Relaxed structures: Pnma SnS(100) on F-43m GaP(110)

5 cells of SnS(100) on 4 of GaP(110), with [010] along [1-10]; the film is strained by −1.8% and −3.0% in the plane and +1.8% along its normal. The learned potential PET-MAD placed the film on the substrate, for up to three pairs of terminations. DFT then relaxed up to 6 Å on each side of the interface, with the rest of the substrate held and the rest of the film rigid, and the same atoms of each slab alone.

The strained slab of Pnma SnS(100) alone (40 S and 40 Sn atoms), relaxed in r2SCAN+rVV10:
80
Lattice="3.8427 0 0 0 21.7377 0 0 0 33.6" pbc="T T F"
Sn 1.923 0.132 6.778
Sn 1.923 4.479 6.779
Sn 1.922 8.827 6.78
Sn 1.922 13.175 6.779
Sn 1.923 17.523 6.777
S 0.002 2.714 7.176
S 0.001 7.062 7.177
S 0.001 11.411 7.177
S 0.001 15.758 7.176
S 0.002 20.105 7.176
S 1.924 0.531 9.351
S 1.924 4.878 9.352
S 1.924 9.226 9.353
S 1.924 13.572 9.352
S 1.924 17.921 9.351
Sn 0.003 2.294 9.749
Sn 0.003 6.641 9.75
Sn 0.003 10.988 9.75
Sn 0.003 15.335 9.749
Sn 0.003 19.683 9.749
Sn 1.929 3.229 12.473
Sn 1.929 7.577 12.473
Sn 1.929 11.925 12.473
Sn 1.929 16.272 12.473
Sn 1.929 20.62 12.473
S 0.005 0.627 12.836
S 0.005 4.975 12.836
S 0.005 9.322 12.836
S 0.005 13.67 12.836
S 0.005 18.017 12.836
S 1.925 2.803 15.084
S 1.925 7.151 15.084
S 1.925 11.498 15.084
S 1.925 15.846 15.084
S 1.925 20.193 15.084
Sn 0.004 1.056 15.445
Sn 0.004 5.404 15.445
Sn 0.004 9.751 15.445
Sn 0.004 14.099 15.445
Sn 0.004 18.446 15.445
Sn 1.921 0.054 18.155
Sn 1.921 4.402 18.155
Sn 1.921 8.749 18.155
Sn 1.921 13.097 18.155
Sn 1.921 17.445 18.155
S 0.003 2.658 18.526
S 0.003 7.006 18.526
S 0.003 11.353 18.526
S 0.003 15.701 18.526
S 0.003 20.048 18.526
S 1.923 0.484 20.762
S 1.923 4.832 20.762
S 1.923 9.18 20.762
S 1.923 13.527 20.762
S 1.923 17.875 20.762
Sn 0.002 2.229 21.134
Sn 0.002 6.577 21.134
Sn 0.002 10.925 21.134
Sn 0.002 15.272 21.134
Sn 0.002 19.62 21.134
Sn 1.922 3.149 23.884
Sn 1.922 7.497 23.884
Sn 1.922 11.844 23.884
Sn 1.922 16.192 23.884
Sn 1.922 20.539 23.884
S 3.842 0.565 24.248
S 3.842 4.912 24.248
S 3.842 9.26 24.248
S 3.842 13.607 24.248
S 3.842 17.955 24.248
S 1.92 2.727 26.447
S 1.92 7.075 26.447
S 1.92 11.422 26.447
S 1.92 15.77 26.447
S 1.92 20.117 26.447
Sn 3.841 0.952 26.829
Sn 3.841 5.3 26.829
Sn 3.841 9.647 26.829
Sn 3.841 13.995 26.829
Sn 3.841 18.342 26.829
